Relaxed structures: R-3m NaTmS2(10-14) on Pm-3m KMgF3(100)

1 cell of NaTmS2(10-14) on 2 of KMgF3(100), with [1-210] along [010]; the film is strained by +1.4% and −0.6% in the plane and +0.3% along its normal. The learned potential PET-MAD placed the film on the substrate, for up to three pairs of terminations. DFT then relaxed up to 6 Å on each side of the interface, with the rest of the substrate held and the rest of the film rigid, and the same atoms of each slab alone.

The interface (30 F, 10 K, 10 Mg, 7 Na, 14 S and 7 Tm atoms), relaxed in r2SCAN+rVV10:
78
Lattice="3.95 0 0 0 7.9 0 0 0 50.4" pbc="T T F"
F 1.971 1.975 6.568
K 3.949 3.949 6.643
F 1.971 5.925 6.568
K 3.949 7.899 6.643
Mg 1.972 1.975 8.547
Mg 1.972 5.925 8.547
F 1.974 0 8.563
F 3.948 1.975 8.562
F 1.974 3.95 8.563
F 3.948 5.925 8.562
F 1.973 1.975 10.54
F 1.973 5.925 10.54
K 3.947 3.946 10.551
K 3.947 7.896 10.551
F 1.975 0 12.525
F 0 1.975 12.525
Mg 1.975 1.975 12.525
F 1.975 3.95 12.525
F 0 5.925 12.525
Mg 1.975 5.925 12.525
K 0 0 14.501
F 1.975 1.975 14.501
K 0 3.95 14.501
F 1.975 5.925 14.501
F 1.975 0 16.476
F 0 1.975 16.476
Mg 1.975 1.975 16.476
F 1.975 3.95 16.476
F 0 5.925 16.476
Mg 1.975 5.925 16.476
K 0 0 18.451
F 1.975 1.975 18.451
K 0 3.95 18.451
F 1.975 5.925 18.451
F 1.975 0.003 20.445
F 0 1.973 20.439
Mg 1.975 1.979 20.439
F 1.975 3.952 20.424
F 0 5.932 20.434
Mg 1.975 5.926 20.434
K 0 0.004 22.424
F 1.975 2.002 22.428
K 0 3.958 22.412
F 1.975 5.906 22.418
F 1.975 0.004 24.296
Mg 1.975 1.959 24.419
F 3.95 5.789 24.435
Mg 1.975 5.952 24.401
F 3.949 2.182 24.455
F 1.976 3.965 24.461
Tm 3.947 3.857 26.633
Na 3.948 0.007 26.886
S 1.973 2.067 26.909
S 1.973 5.775 26.923
S 3.948 3.945 29.371
Na 1.972 1.856 29.642
Tm 1.973 5.756 29.593
S 3.948 7.623 29.718
S 1.973 5.721 32.274
Na 3.947 3.697 32.38
Tm 3.947 7.647 32.379
S 1.972 1.674 32.485
S 3.948 7.62 35.064
Tm 1.972 1.646 35.169
Na 1.972 5.596 35.17
S 3.946 3.574 35.276
S 1.973 1.62 37.854
Tm 3.947 3.545 37.959
Na 3.947 7.495 37.96
S 1.972 5.473 38.066
S 3.948 3.584 40.706
Na 1.972 1.537 40.816
Tm 1.972 5.456 40.816
S 3.947 7.367 40.829
Tm 3.948 7.522 43.47
Na 0 3.442 43.627
S 1.975 5.599 43.551
S 1.974 1.386 43.76

The strained slab of R-3m NaTmS2(10-14) alone (7 Na, 14 S and 7 Tm atoms), relaxed in r2SCAN+rVV10:
28
Lattice="3.95 0 0 0 7.9 0 0 0 30.24" pbc="T T F"
S 1.97 2.05 6.619
Na 3.945 7.847 6.714
S 1.97 5.658 6.827
Tm 3.945 3.776 6.924
Na 1.969 1.815 9.505
S 3.945 3.922 9.504
Tm 1.97 5.799 9.524
S 3.945 7.634 9.634
S 1.97 5.769 12.224
Na 3.944 3.744 12.329
Tm 3.944 7.694 12.328
S 1.968 1.722 12.435
S 3.945 7.668 15.014
Tm 1.969 1.694 15.118
Na 1.969 5.644 15.119
S 3.943 3.621 15.225
S 1.97 1.667 17.804
Tm 3.944 3.593 17.908
Na 3.944 7.543 17.909
S 1.968 5.521 18.015
S 3.945 3.632 20.656
Na 1.968 1.585 20.766
Tm 1.969 5.503 20.765
S 3.944 7.415 20.778
Tm 3.945 7.57 23.42
S 1.971 5.646 23.501
Na 3.947 3.49 23.576
S 1.971 1.434 23.709

The interface (30 F, 10 K, 10 Mg, 7 Na, 14 S and 7 Tm atoms), relaxed in r2SCAN+rVV10:
78
Lattice="3.95 0 0 0 7.9 0 0 0 51.2" pbc="T T F"
F 1.966 0 6.804
F 3.947 1.976 6.804
F 1.966 3.95 6.804
F 3.947 5.926 6.804
Mg 1.971 1.976 6.914
Mg 1.971 5.926 6.914
K 3.947 3.949 8.798
K 3.947 7.899 8.798
F 1.974 1.975 8.853
F 1.974 5.925 8.853
F 1.971 0.001 10.826
Mg 1.976 1.976 10.834
F 3.948 1.975 10.825
F 1.971 3.95 10.826
Mg 1.976 5.926 10.834
F 3.948 5.925 10.825
K 0 0 12.814
F 1.975 1.975 12.814
K 0 3.95 12.814
F 1.975 5.925 12.814
F 1.975 0 14.789
F 0 1.975 14.789
Mg 1.975 1.975 14.789
F 1.975 3.95 14.789
F 0 5.925 14.789
Mg 1.975 5.925 14.789
K 0 0 16.764
F 1.975 1.975 16.764
K 0 3.95 16.764
F 1.975 5.925 16.764
F 1.975 0 18.739
F 0 1.975 18.739
Mg 1.975 1.975 18.739
F 1.975 3.95 18.739
F 0 5.925 18.739
Mg 1.975 5.925 18.739
K 0 0.014 20.71
F 1.975 1.976 20.749
K 0 3.937 20.711
F 1.975 5.927 20.707
F 0 5.922 22.603
F 1.975 0.02 22.687
F 1.975 3.935 22.688
Mg 1.975 5.924 22.686
F 0 1.98 22.784
Mg 1.975 1.98 22.79
K 0 4.055 24.538
K 0 7.796 24.505
F 1.975 5.921 24.637
F 1.975 2.003 24.927
Tm 1.975 1.932 27.332
Na 1.975 5.979 27.338
S 3.949 0.161 27.375
S 3.949 3.825 27.439
S 1.974 2.057 30.015
Tm 3.949 3.888 30.143
S 1.974 5.744 30.238
Na 3.949 7.861 30.161
S 0 3.86 32.818
Na 1.974 1.836 32.923
Tm 1.974 5.786 32.922
S 3.948 7.714 33.029
S 1.975 5.76 35.608
Na 3.949 3.735 35.713
Tm 3.949 7.685 35.712
S 1.973 1.713 35.819
S 0 7.659 38.398
Tm 1.974 1.685 38.502
Na 1.974 5.634 38.503
S 3.948 3.612 38.609
S 1.974 1.723 41.25
Tm 3.949 3.595 41.359
S 1.973 5.506 41.372
Na 3.948 7.577 41.36
Tm 1.974 5.662 44.014
S 0.001 3.738 44.095
Na 1.977 1.582 44.17
S 0.001 7.425 44.303
